Relaxed structures: Fm-3m Al(111) on P63/mmc GaSe(0001)

7 cells of Al(111) on 4 of GaSe(0001), with [12-3] along [11-20]; the film is strained by +1.0% and +1.0% in the plane and −0.6% along its normal. The learned potential PET-MAD placed the film on the substrate, for up to three pairs of terminations. DFT then relaxed up to 6 Å on each side of the interface, with the rest of the substrate held and the rest of the film rigid, and the same atoms of each slab alone.

The interface (Al42Ga24Se24), relaxed in r2SCAN+rVV10:
90
Lattice="7.515 0 0 -3.7575 6.5082 0 0 0 50.4" pbc="T T F"
Se -0.001 2.173 7.506
Se 3.756 2.173 7.506
Se -1.88 5.427 7.506
Se 1.878 5.427 7.506
Ga 1.877 1.087 8.669
Ga 5.634 1.087 8.669
Ga -0.002 4.341 8.669
Ga 3.755 4.341 8.669
Ga 1.88 1.084 11.11
Ga 5.637 1.084 11.11
Ga 0.001 4.339 11.11
Ga 3.759 4.339 11.11
Se 0 2.169 12.271
Se 3.758 2.169 12.271
Se -1.879 5.423 12.271
Se 1.879 5.423 12.271
Se 1.879 1.085 15.531
Se 5.636 1.085 15.531
Se 0 4.339 15.531
Se 3.757 4.339 15.531
Ga 0 2.169 16.691
Ga 3.758 2.169 16.691
Ga -1.879 5.423 16.691
Ga 1.879 5.423 16.691
Ga 0 2.169 19.124
Ga 3.758 2.169 19.124
Ga -1.879 5.423 19.124
Ga 1.879 5.423 19.124
Se 1.879 1.085 20.283
Se 5.636 1.085 20.283
Se 0 4.339 20.283
Se 3.757 4.339 20.283
Se 0 2.169 23.543
Se 3.758 2.169 23.543
Se -1.879 5.423 23.543
Se 1.879 5.423 23.543
Ga 1.88 1.085 24.694
Ga 5.636 1.085 24.693
Ga 0 4.339 24.69
Ga 3.757 4.337 24.693
Ga 1.873 1.085 27.12
Ga 5.634 1.084 27.117
Ga -0.006 4.341 27.111
Ga 3.751 4.338 27.117
Se -0.007 2.176 28.28
Se 3.757 2.167 28.289
Se -1.885 5.422 28.279
Se 1.874 5.422 28.279
Al 3.991 2.093 31.537
Al 6.142 0.243 31.593
Al 1.309 1.158 31.602
Al -0.848 3.033 31.585
Al 1.84 3.946 31.589
Al 4.517 4.882 31.59
Al -0.3 5.819 31.591
Al 2.902 0.864 33.907
Al 5.577 1.792 33.904
Al 0.749 2.721 33.909
Al 3.436 3.644 33.904
Al -1.397 4.579 33.908
Al 1.287 5.506 33.908
Al -3.546 6.437 33.916
Al 4.494 0.56 36.218
Al -0.337 1.49 36.218
Al 2.347 2.42 36.218
Al 5.031 3.35 36.218
Al 0.2 4.279 36.218
Al 2.884 5.209 36.218
Al -1.947 6.139 36.218
Al 6.105 0.251 38.502
Al 1.274 1.18 38.502
Al 3.957 2.11 38.502
Al -0.874 3.04 38.502
Al 1.81 3.97 38.502
Al 4.494 4.899 38.502
Al -0.337 5.829 38.502
Al 2.888 0.866 40.781
Al 5.572 1.796 40.781
Al 0.741 2.725 40.781
Al 3.425 3.655 40.781
Al -1.407 4.585 40.781
Al 1.277 5.515 40.781
Al -3.554 6.444 40.781
Al 4.497 0.55 43.086
Al -0.334 1.479 43.086
Al 2.35 2.409 43.086
Al 5.033 3.339 43.086
Al 0.202 4.268 43.086
Al 2.886 5.198 43.086
Al -1.945 6.128 43.086

The strained slab of Fm-3m Al(111) alone (Al42), relaxed in r2SCAN+rVV10:
42
Lattice="7.515 0 0 -3.7575 6.5082 0 0 0 25.6" pbc="T T F"
Al 6.151 0.228 7.028
Al 1.32 1.158 7.028
Al 4.004 2.087 7.028
Al -0.827 3.017 7.028
Al 1.857 3.947 7.028
Al 4.541 4.877 7.028
Al -0.29 5.806 7.028
Al 2.909 0.85 9.349
Al 5.593 1.78 9.349
Al 0.762 2.71 9.349
Al 3.446 3.639 9.349
Al -1.385 4.569 9.349
Al 1.299 5.499 9.349
Al -3.532 6.429 9.349
Al 4.516 0.547 11.659
Al -0.315 1.477 11.659
Al 2.369 2.406 11.659
Al 5.053 3.336 11.659
Al 0.222 4.266 11.659
Al 2.905 5.196 11.659
Al -1.926 6.125 11.659
Al 6.126 0.237 13.942
Al 1.295 1.167 13.942
Al 3.979 2.097 13.942
Al -0.852 3.026 13.942
Al 1.832 3.956 13.942
Al 4.516 4.886 13.942
Al -0.315 5.816 13.942
Al 2.909 0.852 16.221
Al 5.593 1.782 16.221
Al 0.762 2.712 16.221
Al 3.446 3.642 16.221
Al -1.385 4.571 16.221
Al 1.299 5.501 16.221
Al -3.532 6.431 16.221
Al 4.518 0.536 18.526
Al -0.313 1.466 18.526
Al 2.371 2.396 18.526
Al 5.055 3.325 18.526
Al 0.224 4.255 18.526
Al 2.908 5.185 18.526
Al -1.923 6.114 18.526
